Relaxed point defects in Ba3Se6Sr2In2 (R-3m)

Each is one defect in a periodic cell, named by the atoms that it adds and removes. Nearby atoms may have rearranged, and its site needn't be the most stable one. Unless it was free, the lattice is the bulk crystal's, which may come from another functional.

One Se vacancy (Ba21In14Se41Sr14, charge +2), loosely relaxed in r2SCAN:
90
Lattice="-9.1085 -7.8882 0 2.2771 -11.8323 0 -4.5542 -2.6294 23.9319" pbc="T T T"
Se -6.832 -14.464 1.987
Se -2.286 -14.474 1.981
Se -4.551 -10.521 1.986
Se 0.003 -10.519 1.991
Se -6.817 -6.577 1.984
Se -2.28 -6.561 1.982
Se 0.003 -2.628 1.987
Ba -6.813 -17.096 3.9
Ba -4.561 -13.159 3.916
Ba -0.013 -13.164 3.898
Ba -6.818 -9.209 3.914
Ba -2.282 -9.186 3.9
Ba -4.553 -5.26 3.942
Ba -0.003 -5.25 3.917
Se -6.831 -11.835 5.943
Se -2.277 -11.804 5.941
Se -9.136 -7.909 5.941
Se 0.031 -7.905 5.945
Se -4.506 -15.807 6.036
Se -4.556 -7.836 6.033
Se -2.324 -3.973 6.037
Sr -6.965 -6.65 7.649
Sr -6.806 -14.455 7.68
Sr -2.275 -14.311 7.654
Sr -9.11 -10.546 7.68
Sr -4.575 -10.505 7.676
Sr -0.002 -10.522 7.703
Sr -2.147 -6.657 7.651
Se -6.845 -17.077 9.483
Se 0.037 -13.157 9.489
Se -9.09 -13.136 9.475
Se -4.57 -13.142 9.474
Se -6.823 -9.219 9.477
Se -2.298 -9.236 9.484
In -9.132 -15.799 11.046
In -6.82 -11.825 10.997
In -2.252 -11.842 11.042
In -9.121 -7.853 11.039
In -4.883 -15.565 11.116
In -4.579 -8.269 11.111
In -1.919 -3.792 11.111
In -2.212 -14.563 12.836
In -2.383 -6.566 12.843
In -6.785 -6.495 12.843
In -9.102 -18.415 12.944
In -6.958 -14.414 13.015
In -4.528 -10.656 13.003
In -9.003 -10.418 13
Se -6.854 -17.023 14.422
Se -9.038 -13.125 14.428
Se -4.596 -13.105 14.422
Se -6.845 -9.258 14.427
Se -2.332 -9.256 14.415
Se -11.308 -9.21 14.424
Se -4.557 -5.259 14.424
Sr -9.128 -15.782 16.238
Sr -4.557 -15.775 16.239
Sr -11.376 -11.827 16.239
Sr -2.259 -11.848 16.239
Sr -9.098 -7.866 16.248
Sr -4.548 -7.894 16.239
Sr -6.825 -11.832 16.295
Se -11.384 -14.459 17.948
Se -2.274 -14.466 17.95
Se -9.108 -18.403 17.954
Se -6.834 -14.475 17.968
Se -9.111 -10.509 17.967
Se -4.536 -10.516 17.968
Se -6.82 -6.57 17.952
Ba -11.378 -17.09 19.98
Ba -6.83 -17.102 19.977
Ba -4.548 -13.151 19.976
Ba -9.111 -13.147 19.978
Ba -11.38 -9.199 19.977
Ba -6.83 -9.198 19.979
Ba -4.548 -5.26 19.975
Se -11.384 -19.723 21.943
Se -9.102 -15.776 21.944
Se -4.55 -15.778 21.94
Se -11.386 -11.832 21.942
Se -6.826 -11.836 21.94
Se -9.106 -7.889 21.945
Se -4.549 -7.888 21.941
Ba -9.108 -18.409 23.912
Ba -11.383 -14.463 23.914
Ba -6.828 -14.465 23.92
Ba -9.105 -10.519 23.912
Ba -4.553 -10.518 23.919
Ba -6.829 -6.574 23.912
Ba -4.551 -2.63 23.919

One Se vacancy (Ba21In14Se41Sr14, charge -2), loosely relaxed in r2SCAN:
90
Lattice="-9.1085 -7.8882 0 2.2771 -11.8323 0 -4.5542 -2.6294 23.9319" pbc="T T T"
Ba -6.832 -19.716 0.018
Ba -4.56 -15.775 0.015
Ba -6.826 -11.833 0.019
Ba -2.278 -11.833 0.026
Ba -4.555 -7.885 0.023
Ba 0.009 -7.888 0.024
Ba -2.273 -3.942 0.015
Se -6.828 -14.458 2.012
Se -2.283 -14.47 2.004
Se -4.553 -10.516 2.011
Se 0.003 -10.514 2.014
Se -6.833 -6.571 2.006
Se -2.276 -6.562 2.003
Se 0.002 -2.624 2.002
Ba -6.828 -17.08 4.03
Ba -4.559 -13.148 4.031
Ba -0.004 -13.149 4.015
Ba -6.825 -9.204 4.025
Ba -2.28 -9.183 4.023
Ba -4.56 -5.261 4.026
Ba 0.001 -5.246 4.028
Se -4.529 -15.788 5.998
Se -6.829 -11.826 5.985
Se -2.28 -11.813 5.965
Se -9.103 -7.897 5.97
Se -4.563 -7.865 5.993
Se -0.003 -7.858 5.981
Se -2.306 -3.961 5.984
Sr -2.26 -14.384 7.792
Sr -9.141 -10.547 7.831
Sr 0.012 -10.48 7.81
Sr -6.88 -6.604 7.828
Sr -6.805 -14.444 7.863
Sr -4.553 -10.495 7.854
Sr -2.275 -6.59 7.856
Se -6.853 -17.085 9.497
Se -9.115 -13.16 9.518
Se -4.514 -13.131 9.501
Se 0.006 -13.041 9.479
Se -6.899 -9.27 9.509
Se -2.204 -9.224 9.514
In -4.635 -7.435 10.456
In -2.796 -4.024 10.51
In -4.011 -16.062 10.555
In -2.418 -11.824 11.148
In -8.968 -15.616 11.172
In -9.027 -8.047 11.185
In -6.862 -11.842 11.598
In -6.031 -14.832 12.457
In -9.765 -11.1 12.499
In -4.613 -9.708 12.528
In -2.41 -6.507 12.728
In -9.126 -18.388 12.85
In -2.328 -14.502 12.92
In -6.681 -6.615 12.871
Se -6.781 -17.116 14.433
Se -4.476 -13.329 14.478
Se -9.283 -13.128 14.479
Se -11.411 -9.264 14.466
Se -2.297 -9.222 14.454
Se -6.692 -9.085 14.505
Se -4.559 -5.234 14.557
Sr -6.835 -11.852 15.99
Sr -9.104 -15.756 16.083
Sr -2.296 -11.857 16.129
Sr -9.08 -7.921 16.103
Sr -4.575 -15.821 16.223
Sr -11.396 -11.82 16.229
Sr -4.501 -7.884 16.226
Se -9.1 -18.407 17.952
Se -11.363 -14.468 18.036
Se -2.289 -14.461 18.045
Se -6.848 -14.447 17.975
Se -9.074 -10.52 17.98
Se -4.558 -10.549 17.983
Se -6.828 -6.59 18.035
Ba -11.374 -17.112 19.941
Ba -6.845 -17.096 19.937
Ba -9.099 -13.141 19.95
Ba -11.368 -9.192 19.938
Ba -6.823 -9.214 19.947
Ba -4.566 -13.147 19.953
Ba -4.549 -5.266 19.975
Se -11.381 -19.726 21.97
Se -9.104 -15.776 21.972
Se -4.561 -15.778 21.976
Se -11.379 -11.825 21.977
Se -6.831 -11.831 21.985
Se -9.103 -7.887 21.976
Se -4.546 -7.897 21.977

One Ba vacancy (Ba20In14Se42Sr14, charge -2), relaxed in r2SCAN:
90
Lattice="-9.1085 -7.8882 0 2.2771 -11.8323 0 -4.5542 -2.6294 23.9319" pbc="T T T"
Ba 2.241 -11.853 0.009
Ba -6.832 -11.83 0.031
Ba -2.278 -11.792 0.011
Ba 0.039 -7.906 0.011
Ba -4.517 -15.795 0.076
Ba -4.558 -7.847 0.078
Ba -2.312 -3.965 0.077
Se -2.277 -14.365 1.873
Se -6.92 -6.623 1.871
Se -2.192 -6.624 1.871
Se -6.829 -14.447 1.979
Se -4.566 -10.522 1.978
Se -0.001 -10.516 2.004
Se 0.009 -2.636 1.978
Ba -6.729 -17.092 3.94
Ba -4.504 -13.237 3.949
Ba -0.054 -13.234 3.938
Ba -6.779 -9.114 3.95
Ba -2.327 -9.112 3.939
Ba -0.104 -5.256 3.949
Se -6.831 -11.833 5.92
Se -2.269 -11.832 5.939
Se -9.114 -7.882 5.939
Se -0.004 -7.896 5.938
Se -4.633 -15.731 6.027
Se -4.557 -7.979 6.028
Se -2.199 -3.899 6.028
Sr -2.276 -14.517 7.612
Sr -6.785 -6.543 7.611
Sr -2.327 -6.549 7.612
Sr -6.849 -14.451 7.684
Sr -9.09 -10.509 7.683
Sr -4.555 -10.54 7.684
Sr 0 -10.519 7.664
Se -6.843 -17.108 9.483
Se -9.121 -13.15 9.502
Se -4.545 -13.162 9.503
Se -0.003 -13.131 9.486
Se -6.822 -9.193 9.502
Se -2.254 -9.212 9.484
Se -4.555 -5.261 9.487
In -9.113 -15.785 10.995
In -4.562 -15.773 10.993
In -6.833 -11.828 11.007
In -2.265 -11.827 10.995
In -9.114 -7.874 10.997
In -4.554 -7.892 10.993
In -2.274 -3.935 10.993
In -9.106 -18.409 12.91
In -6.834 -14.467 12.908
In -2.277 -14.464 12.904
In -9.104 -10.514 12.908
In -4.545 -10.529 12.907
In -6.827 -6.577 12.905
In -2.271 -6.577 12.903
Se -6.831 -17.089 14.485
Se -9.107 -13.144 14.485
Se -4.555 -13.141 14.488
Se -11.386 -9.2 14.485
Se -6.833 -9.2 14.484
Se -2.278 -9.198 14.486
Se -4.555 -5.254 14.485
Sr -9.108 -15.776 16.226
Sr -4.553 -15.776 16.225
Sr -11.382 -11.832 16.225
Sr -6.832 -11.828 16.225
Sr -2.274 -11.83 16.227
Sr -9.106 -7.887 16.227
Sr -4.555 -7.885 16.224
Se -9.109 -18.408 17.986
Se -11.385 -14.461 17.985
Se -6.832 -14.46 17.985
Se -2.274 -14.462 17.984
Se -9.102 -10.516 17.986
Se -4.553 -10.514 17.985
Se -6.832 -6.567 17.985
Ba -11.38 -17.091 19.998
Ba -6.846 -17.095 19.994
Ba -9.11 -13.144 19.998
Ba -4.553 -13.147 19.986
Ba -11.374 -9.212 19.994
Ba -6.827 -9.186 19.994
Ba -4.554 -5.26 19.998
Se -11.364 -19.732 21.911
Se -9.119 -15.775 21.94
Se -4.575 -15.79 21.91
Se -11.38 -11.84 21.938
Se -6.831 -11.808 21.911
Se -9.107 -7.888 21.932
Se -4.548 -7.879 21.939

One Sr vacancy (Ba21In14Se42Sr13, charge -2), relaxed in r2SCAN:
90
Lattice="-9.1085 -7.8882 0 2.2771 -11.8323 0 -4.5542 -2.6294 23.9319" pbc="T T T"
Se -6.831 -14.466 1.979
Se -2.286 -14.463 1.98
Se -4.553 -10.518 1.979
Se -0.002 -10.519 1.978
Se -6.829 -6.58 1.98
Se -2.275 -6.569 1.98
Se -0.004 -2.63 1.98
Ba -6.83 -17.098 3.95
Ba -4.554 -13.151 3.949
Ba -0.003 -13.149 3.949
Ba -2.278 -9.201 3.95
Ba -0.004 -5.261 3.949
Ba -6.834 -9.2 3.951
Ba -4.556 -5.26 3.951
Se -4.555 -15.774 5.921
Se -6.829 -11.84 5.916
Se -2.286 -11.835 5.919
Se -9.111 -7.892 5.917
Se -4.559 -7.889 5.92
Se -0.001 -7.894 5.917
Se -2.275 -3.945 5.917
Sr -6.834 -14.473 7.726
Sr -2.271 -14.459 7.725
Sr -9.095 -10.529 7.719
Sr -4.564 -10.516 7.726
Sr -0.014 -10.53 7.72
Sr -6.835 -6.562 7.722
Sr -2.277 -6.575 7.719
Se -6.862 -17.116 9.419
Se -9.107 -13.169 9.419
Se -4.555 -13.153 9.42
Se 0.033 -13.168 9.417
Se -6.836 -9.176 9.421
Se -2.29 -9.198 9.418
Se -4.537 -5.253 9.421
In -9.089 -15.783 11.037
In -9.115 -7.89 10.997
In -4.573 -7.903 11.032
In -2.287 -3.923 11.028
In -4.51 -15.749 11.061
In -6.83 -11.881 11.064
In -2.331 -11.792 11.068
In -6.815 -14.523 12.936
In -2.233 -14.42 12.937
In -4.617 -10.502 12.943
In -2.278 -6.574 12.933
In -9.048 -18.448 12.984
In -9.106 -10.466 12.982
In -6.888 -6.606 12.978
Se -6.823 -16.94 14.386
Se -11.521 -9.274 14.384
Se -6.706 -9.279 14.386
Se -9.125 -13.154 14.469
Se -4.558 -13.143 14.481
Se -2.279 -9.184 14.465
Se -4.539 -5.262 14.462
Sr -9.099 -15.825 16.24
Sr -4.552 -15.822 16.228
Sr -11.35 -11.801 16.242
Sr -6.871 -11.809 16.229
Sr -2.237 -11.81 16.227
Sr -4.599 -7.872 16.239
Se -11.385 -14.463 17.996
Se -6.812 -14.475 17.992
Se -2.274 -14.44 17.994
Se -4.575 -10.528 17.993
Se -9.231 -18.337 18.069
Se -9.108 -10.658 18.07
Se -6.707 -6.502 18.069
Ba -6.829 -17.152 19.87
Ba -11.334 -9.173 19.872
Ba -6.884 -9.174 19.871
Ba -11.432 -17.078 19.983
Ba -9.098 -13.195 19.982
Ba -4.555 -13.149 19.955
Ba -4.518 -5.227 19.983
Se -11.386 -19.738 21.965
Se -9.104 -15.812 21.994
Se -4.567 -15.77 21.964
Se -11.359 -11.81 21.993
Se -6.818 -11.824 21.965
Se -9.108 -7.888 21.967
Se -4.587 -7.876 21.993
Ba -9.112 -18.428 23.91
Ba -11.388 -14.462 23.917
Ba -6.831 -14.465 23.907
Ba -9.093 -10.511 23.911
Ba -4.557 -10.518 23.907
Ba -6.845 -6.563 23.91
Ba -4.553 -2.63 23.909

One In vacancy (Ba21In13Se42Sr14, charge -1), relaxed in r2SCAN:
90
Lattice="-9.1085 -7.8882 0 2.2771 -11.8323 0 -4.5542 -2.6294 23.9319" pbc="T T T"
Ba -4.555 -15.777 0
Ba -6.832 -11.835 -0.001
Ba -2.276 -11.834 0
Ba -2.275 -3.946 -0.002
Se -6.834 -14.468 1.97
Se -2.271 -14.463 1.97
Se -4.56 -10.514 1.968
Se -0.001 -10.525 1.97
Se -6.837 -6.574 1.968
Se -2.278 -6.576 1.966
Se 0.006 -2.627 1.967
Ba -6.843 -17.103 3.971
Ba 0.016 -13.157 3.972
Ba -4.556 -13.147 3.954
Ba -6.833 -9.189 3.975
Ba -2.281 -9.204 3.965
Ba -4.556 -5.262 3.966
Ba -0.001 -5.256 3.963
Se -4.574 -15.796 5.91
Se -6.839 -11.813 5.909
Se -2.255 -11.843 5.905
Se -4.555 -7.873 5.928
Se -0.013 -7.897 5.927
Se -2.264 -3.954 5.925
Se -9.111 -7.89 5.956
Sr -2.302 -14.499 7.677
Sr -6.848 -14.423 7.681
Sr -4.512 -10.527 7.678
Sr -2.279 -6.574 7.723
Sr -9.108 -10.472 7.786
Sr 0.039 -10.545 7.787
Sr -6.871 -6.601 7.787
Se -6.835 -16.933 9.423
Se -4.552 -13.152 9.422
Se -0.138 -13.235 9.427
Se -9.111 -13.126 9.447
Se -6.688 -9.285 9.427
Se -2.253 -9.216 9.443
Se -4.573 -5.277 9.45
In -9.018 -15.762 10.968
In -4.641 -15.751 10.978
In -2.248 -11.917 10.974
In -6.786 -11.763 10.974
In -4.579 -7.98 10.974
In -2.34 -3.873 10.975
In -2.271 -6.584 12.841
In -9.173 -18.369 12.87
In -2.306 -14.486 12.92
In -6.827 -14.436 12.922
In -9.102 -10.587 12.876
In -4.536 -10.539 12.918
In -6.782 -6.551 12.873
Se -6.837 -17.057 14.495
Se -9.095 -13.113 14.484
Se -4.558 -13.147 14.505
Se -11.411 -9.223 14.487
Se -6.809 -9.217 14.5
Se -2.261 -9.226 14.484
Se -4.594 -5.258 14.477
Sr -9.104 -15.769 16.213
Sr -4.57 -15.777 16.227
Sr -11.394 -11.831 16.213
Sr -6.825 -11.821 16.229
Sr -2.268 -11.846 16.222
Sr -9.112 -7.889 16.176
Sr -4.553 -7.895 16.21
Se -9.104 -18.407 18.004
Se -11.387 -14.463 17.999
Se -6.835 -14.458 18.016
Se -2.279 -14.466 18.011
Se -9.11 -10.513 18.004
Se -4.545 -10.517 18.012
Se -6.834 -6.578 18.002
Ba -11.382 -17.091 19.974
Ba -6.83 -17.096 19.974
Ba -9.114 -13.143 19.973
Ba -4.552 -13.149 19.979
Ba -11.385 -9.207 19.975
Ba -6.832 -9.203 19.975
Ba -4.554 -5.26 19.973
Se -11.384 -19.719 21.959
Se -9.107 -15.776 21.959
Se -4.555 -15.78 21.959
Se -11.385 -11.835 21.961
Se -6.834 -11.834 21.961
Se -9.109 -7.888 21.961
Se -4.552 -7.889 21.959
Ba -9.11 -10.516 23.929
Ba -4.554 -10.521 23.929
Ba -4.555 -2.63 23.924

One interstitial Se atom (Ba21In14Se43Sr14, charge -2), relaxed in r2SCAN:
92
Lattice="-9.1085 -7.8882 0 2.2771 -11.8323 0 -4.5542 -2.6294 23.9319" pbc="T T T"
Se -6.828 -14.47 1.927
Se -2.269 -14.46 1.918
Se -4.556 -10.519 1.932
Se -0.002 -10.527 1.93
Se -6.849 -6.578 1.919
Se -2.272 -6.593 1.917
Se -0.001 -2.637 1.936
Ba -6.852 -17.101 3.942
Ba -4.529 -13.153 3.914
Ba 0.005 -13.146 3.942
Ba -6.84 -9.192 3.921
Ba -2.269 -9.22 3.943
Ba -4.555 -5.27 3.892
Ba -0.008 -5.293 3.92
Se -4.553 -15.789 5.801
Se -6.823 -11.846 5.786
Se -4.555 -7.891 5.818
Se -2.283 -3.971 5.794
Se -2.242 -11.842 5.877
Se -9.121 -7.871 5.879
Se -0.019 -7.934 5.887
Sr -6.87 -14.461 7.611
Sr -2.291 -14.496 7.63
Sr -4.531 -10.566 7.61
Sr -9.079 -10.523 7.602
Sr -6.811 -6.575 7.638
Sr -2.289 -6.562 7.645
Sr 0.024 -10.564 7.948
Se -2.259 -1.579 9.246
Se -6.648 -16.971 9.316
Se -4.632 -13.223 9.294
Se -9.129 -13.074 9.297
Se -6.728 -9.257 9.27
Se -2.438 -9.134 9.31
Se -4.563 -5.263 9.351
In -4.567 -15.72 10.866
In -6.852 -11.839 10.878
In -4.579 -7.938 10.896
In -2.22 -3.91 10.856
In -9.05 -15.741 11.125
In -2.508 -11.729 11.151
In -8.857 -8.013 11.172
Se -9.051 -18.533 11.489
In -2.229 -14.516 12.837
In -2.353 -6.544 12.84
In -6.692 -14.433 12.893
In -9.155 -10.641 12.917
In -4.738 -10.389 12.918
In -6.727 -6.404 12.872
In -9.113 -18.375 14.057
Se -6.5 -16.899 14.496
Se -9.095 -13.195 14.506
Se -4.54 -13.092 14.511
Se -11.352 -9.509 14.517
Se -6.924 -9.187 14.538
Se -2.655 -9.098 14.465
Se -4.53 -5.217 14.525
Sr -9.105 -15.818 16.194
Sr -6.838 -11.827 16.198
Sr -2.259 -11.797 16.194
Sr -9.143 -7.851 16.214
Sr -4.461 -15.675 16.273
Sr -11.348 -11.925 16.275
Sr -4.67 -7.844 16.257
Se -11.384 -14.511 18.042
Se -6.846 -14.456 18.023
Se -9.095 -10.507 18.036
Se -4.56 -10.523 18.026
Se -9.113 -18.398 18.084
Se -2.23 -14.431 18.057
Se -6.871 -6.541 18.054
Ba -11.402 -17.102 19.981
Ba -6.836 -17.074 19.987
Ba -9.117 -13.151 19.971
Ba -4.551 -13.15 19.967
Ba -11.371 -9.205 19.988
Ba -6.828 -9.193 19.972
Ba -4.551 -5.258 19.976
Se -6.833 -11.834 21.948
Se -11.384 -19.727 21.958
Se -9.118 -15.776 21.961
Se -4.555 -15.777 21.954
Se -11.385 -11.837 21.957
Se -9.104 -7.885 21.959
Se -4.554 -7.89 21.961
Ba -9.105 -18.41 23.914
Ba -11.388 -14.461 23.917
Ba -6.833 -14.464 23.914
Ba -9.112 -10.519 23.915
Ba -4.554 -10.527 23.914
Ba -6.83 -6.577 23.915
Ba -4.559 -2.639 23.911

One interstitial Se atom (Ba21In14Se43Sr14, charge -1, atomic moments summing to 0.6 μB), relaxed in r2SCAN:
92
Lattice="-9.1085 -7.8882 0 2.2771 -11.8323 0 -4.5542 -2.6294 23.9319" pbc="T T T"
Se -6.825 -14.471 1.934
Se -2.266 -14.462 1.925
Se -4.552 -10.518 1.936
Se -0.002 -10.525 1.937
Se -6.844 -6.577 1.925
Se -2.273 -6.591 1.924
Se 0 -2.638 1.937
Ba -6.848 -17.1 3.929
Ba -4.531 -13.154 3.906
Ba 0.011 -13.147 3.93
Ba -6.839 -9.195 3.911
Ba -2.267 -9.22 3.932
Ba -4.555 -5.272 3.89
Ba -0.003 -5.29 3.908
Se -4.55 -15.792 5.824
Se -6.821 -11.847 5.8
Se -4.551 -7.892 5.838
Se -2.282 -3.973 5.817
Se -2.239 -11.845 5.89
Se -9.118 -7.865 5.892
Se -0.021 -7.933 5.905
Sr -6.863 -14.465 7.599
Sr -2.29 -14.497 7.633
Sr -4.532 -10.563 7.599
Sr -9.08 -10.52 7.587
Sr -6.805 -6.58 7.638
Sr -2.289 -6.561 7.651
Sr 0.016 -10.558 7.887
Se -6.656 -16.978 9.331
Se -4.651 -13.217 9.32
Se -9.104 -13.055 9.325
Se -6.727 -9.279 9.3
Se -2.442 -9.136 9.34
Se -2.253 -1.565 9.263
Se -4.563 -5.262 9.392
In -6.856 -11.843 10.846
In -4.591 -15.743 10.88
In -4.558 -7.947 10.908
In -2.224 -3.875 10.867
In -9.056 -15.729 11.101
In -2.519 -11.763 11.128
In -8.865 -8.006 11.146
Se -9.067 -18.526 11.443
In -2.31 -14.529 12.828
In -2.309 -6.475 12.811
In -6.753 -14.385 12.876
In -9.092 -10.617 12.9
In -4.736 -10.461 12.901
In -6.708 -6.49 12.87
In -9.112 -18.399 13.969
Se -6.705 -16.988 14.507
Se -9.1 -13.15 14.491
Se -4.565 -13.117 14.497
Se -11.354 -9.338 14.538
Se -6.876 -9.185 14.526
Se -2.44 -9.164 14.488
Se -4.54 -5.218 14.519
Sr -6.837 -11.825 16.229
Sr -4.597 -7.864 16.244
Sr -9.118 -15.754 16.251
Sr -4.523 -15.728 16.256
Sr -11.365 -11.864 16.264
Sr -2.303 -11.841 16.257
Sr -9.094 -7.884 16.278
Se -9.115 -18.397 18.038
Se -11.391 -14.47 18.025
Se -6.838 -14.451 18.016
Se -2.267 -14.455 18.032
Se -9.099 -10.514 18.032
Se -4.561 -10.515 18.017
Se -6.836 -6.554 18.029
Ba -11.39 -17.097 19.984
Ba -6.837 -17.081 19.983
Ba -9.106 -13.144 19.987
Ba -4.562 -13.145 19.985
Ba -11.38 -9.199 19.985
Ba -6.825 -9.201 19.988
Ba -4.554 -5.256 19.991
Se -11.385 -19.726 21.947
Se -4.556 -15.778 21.946
Se -9.104 -7.885 21.948
Se -9.112 -15.775 21.951
Se -11.387 -11.832 21.95
Se -6.832 -11.83 21.951
Se -4.548 -7.89 21.951
Ba -9.109 -18.409 23.918
Ba -11.386 -14.463 23.926
Ba -6.828 -14.461 23.92
Ba -2.284 -14.466 23.922
Ba -9.11 -10.519 23.92
Ba -4.549 -10.527 23.921
Ba -6.825 -6.577 23.919

One interstitial Ba atom (Ba22In14Se42Sr14, charge +2), loosely relaxed in r2SCAN:
92
Lattice="-9.1085 -7.8882 0 2.2771 -11.8323 0 -4.5542 -2.6294 23.9319" pbc="T T T"
Se -6.829 -14.474 1.928
Se -2.291 -14.465 1.925
Se -4.561 -10.543 1.913
Se 0.01 -10.517 1.912
Se -6.832 -6.568 1.928
Se -2.29 -6.564 1.914
Se 0 -2.63 1.892
Ba -6.821 -17.107 3.847
Ba -4.573 -13.166 3.85
Ba 0.005 -13.153 3.806
Ba -6.839 -9.215 3.809
Ba -2.282 -9.205 3.801
Ba -0.008 -5.255 3.812
Ba -4.557 -5.246 3.847
Se -6.858 -11.815 5.841
Se -2.304 -11.841 5.795
Se -9.121 -7.931 5.838
Se -4.554 -7.877 5.797
Se 0.007 -7.913 5.795
Se -2.248 -3.937 5.836
Se -4.559 -15.787 5.984
Sr -6.935 -14.413 7.482
Sr -2.179 -14.415 7.49
Sr -0.073 -10.583 7.486
Sr -4.571 -10.444 7.494
Sr -6.843 -6.7 7.485
Sr -2.21 -6.612 7.479
Sr -9.112 -10.526 7.594
Se -7.108 -17.222 9.261
Se -4.522 -12.887 9.26
Se -4.31 -5.409 9.269
Se -9.11 -13.185 9.382
Se -0.019 -13.163 9.401
Se -6.822 -9.191 9.4
Se -2.272 -9.209 9.359
Ba -4.568 -15.794 10.301
In -9.241 -15.813 10.863
In -6.774 -11.719 10.901
In -2.291 -11.737 10.868
In -9.249 -7.912 10.887
In -4.478 -7.948 10.876
In -2.174 -4.091 10.868
In -1.788 -14.273 12.737
In -7.277 -14.315 12.774
In -6.837 -6.993 12.784
In -9.139 -18.352 12.921
In -9.1 -10.522 12.867
In -2.341 -6.601 12.948
In -4.486 -10.56 12.955
In -4.53 -15.667 13.385
Se -9.187 -13.158 14.435
Se -6.818 -9.241 14.44
Se -2.279 -9.21 14.446
Se -11.319 -9.169 14.451
Se -6.778 -17.005 14.629
Se -4.578 -5.224 14.586
Se -4.549 -13.173 14.677
Sr -9.117 -15.772 16.294
Sr -6.851 -11.853 16.291
Sr -11.403 -11.809 16.299
Sr -2.263 -11.83 16.295
Sr -9.071 -7.864 16.278
Sr -4.552 -7.887 16.282
Sr -4.558 -15.767 16.658
Se -9.094 -18.409 17.978
Se -11.39 -14.452 17.981
Se -9.11 -10.507 17.972
Se -4.56 -10.516 17.974
Se -6.885 -14.438 18.074
Se -2.23 -14.432 18.071
Se -6.819 -6.62 18.063
Ba -11.39 -17.09 19.977
Ba -6.856 -17.105 20.041
Ba -9.136 -13.129 20.012
Ba -4.558 -13.109 20.033
Ba -11.358 -9.189 20.013
Ba -6.827 -9.233 20.007
Ba -4.524 -5.273 20.043
Se -11.377 -19.707 21.93
Se -9.123 -15.776 21.93
Se -4.554 -15.772 21.92
Se -9.101 -7.898 21.945
Se -4.552 -7.905 21.934
Se -11.383 -11.821 21.951
Se -6.843 -11.837 21.953
Ba -9.108 -18.406 23.889
Ba -11.388 -14.473 23.88
Ba -6.832 -14.475 23.884
Ba -2.277 -14.453 23.879
Ba -9.115 -10.518 23.899
Ba -4.552 -10.517 23.891
Ba -6.837 -6.572 23.879

One interstitial Sr atom (Ba21In14Se42Sr15, charge +2), loosely relaxed in r2SCAN:
92
Lattice="-9.1085 -7.8882 0 2.2771 -11.8323 0 -4.5542 -2.6294 23.9319" pbc="T T T"
Ba -2.277 -11.834 -0.001
Ba -4.557 -7.892 -0.002
Ba 0.002 -7.891 0
Se -6.825 -14.467 1.964
Se -2.274 -14.463 1.959
Se -4.553 -10.52 1.962
Se 0.005 -10.516 1.963
Se -6.838 -6.575 1.963
Se -2.277 -6.577 1.956
Se 0 -2.635 1.958
Ba -6.829 -17.094 3.911
Ba -4.546 -13.149 3.886
Ba 0.004 -13.144 3.88
Ba -6.833 -9.206 3.885
Ba -2.275 -9.204 3.887
Ba -4.557 -5.265 3.876
Ba 0.005 -5.268 3.877
Se -4.528 -15.766 5.895
Se -6.827 -11.835 5.904
Se -2.265 -11.83 5.918
Se -9.108 -7.916 5.905
Se -4.554 -7.894 5.909
Se -0.017 -7.881 5.906
Se -2.275 -3.95 5.877
Sr -6.834 -14.452 7.594
Sr -2.251 -14.474 7.561
Sr -9.122 -10.539 7.559
Sr -4.552 -10.523 7.565
Sr 0.019 -10.522 7.622
Sr -6.819 -6.579 7.598
Sr -2.279 -6.557 7.561
Se -6.786 -17.064 9.079
Se -0.012 -13.233 9.444
Se -9.155 -13.106 9.435
Se -4.477 -13.115 9.433
Se -6.825 -9.308 9.437
Se -2.351 -9.168 9.437
Se -4.489 -5.251 9.435
In -4.164 -15.605 10.91
In -2.406 -11.869 10.904
In -6.812 -11.752 10.918
In -9.122 -8.409 10.95
In -4.456 -7.949 10.909
In -9.505 -15.483 10.958
In -2.282 -3.939 10.962
Sr -6.861 -17.143 11.964
In -9.584 -18.632 12.988
In -2.189 -14.447 13.004
In -6.779 -14.041 13.003
In -9.142 -10.649 13.024
In -4.577 -10.526 12.964
In -6.423 -6.847 12.967
In -2.378 -6.522 13.017
Se -9.117 -13.07 14.488
Se -4.544 -13.08 14.488
Se -11.471 -9.259 14.489
Se -6.792 -9.251 14.487
Se -2.358 -9.229 14.491
Se -4.481 -5.311 14.495
Se -6.825 -17.054 14.849
Sr -9.118 -15.78 16.328
Sr -4.55 -15.766 16.333
Sr -9.105 -7.881 16.31
Sr -11.385 -11.837 16.364
Sr -6.819 -11.818 16.365
Sr -2.301 -11.831 16.368
Sr -4.556 -7.917 16.368
Se -9.13 -18.42 18.021
Se -11.387 -14.466 18.016
Se -2.276 -14.466 18.019
Se -6.831 -14.435 18.027
Se -9.11 -10.511 18.011
Se -4.556 -10.522 18.05
Se -6.812 -6.588 18.023
Ba -11.379 -17.092 20.045
Ba -6.832 -17.092 20.012
Ba -4.557 -13.156 20.048
Ba -9.107 -13.146 20.036
Ba -11.385 -9.204 20.039
Ba -6.837 -9.2 20.045
Ba -4.552 -5.265 20.04
Se -11.387 -19.723 21.969
Se -9.103 -15.778 21.963
Se -4.557 -15.786 21.965
Se -11.386 -11.835 21.966
Se -6.83 -11.833 21.97
Se -9.11 -7.885 21.965
Se -4.552 -7.893 21.97
Ba -9.107 -18.408 23.929
Ba -11.382 -14.461 23.929
Ba -6.831 -6.578 23.929
Ba -4.552 -2.633 23.928
